Relaxed structures from a DFT study of gaseous SiH(NH2)2; name: diamidohydridosilicon

They can include metastable forms and fragments. An ion may have rearranged or come apart. Learned potentials proposed many of the starting structures.

The neutral form of SiH(NH2)2 (5 H, 2 N and 1 Si atoms, doublet), relaxed in ωB97X-D3(BJ):
8
pbc="F F F"
Si 0.5 -0.609 -0.11
H 0.493 -1.196 -1.493
N -1.16 -0.638 0.356
H -1.443 -0.293 1.26
H -1.762 -1.38 0.036
N 1.004 1.026 0.026
H 1.966 1.293 0.141
H 0.402 1.797 -0.217

The cation of SiH(NH2)2 (5 H, 2 N and 1 Si atoms, charge +1, singlet), relaxed in ωB97X-D3(BJ):
8
pbc="F F F"
Si 0.217 -0.379 -0.323
H 0.8 -1.398 -1.191
N -1.264 -0.646 0.336
H -1.757 -0.01 0.948
H -1.783 -1.495 0.157
N 1.061 1 -0.034
H 1.973 1.163 -0.441
H 0.752 1.766 0.548

The anion of SiH(NH2)2 (5 H, 2 N and 1 Si atoms, charge -1, singlet), relaxed in ωB97X-D3(BJ):
8
pbc="F F F"
Si -0.196 -0.807 0.683
H 0.044 0.102 1.906
N -1.441 0.296 -0.077
H -1.834 -0.072 -0.934
H -1.163 1.259 -0.241
N 1.408 -0.418 -0.104
H 1.615 0.563 -0.267
H 1.566 -0.923 -0.966
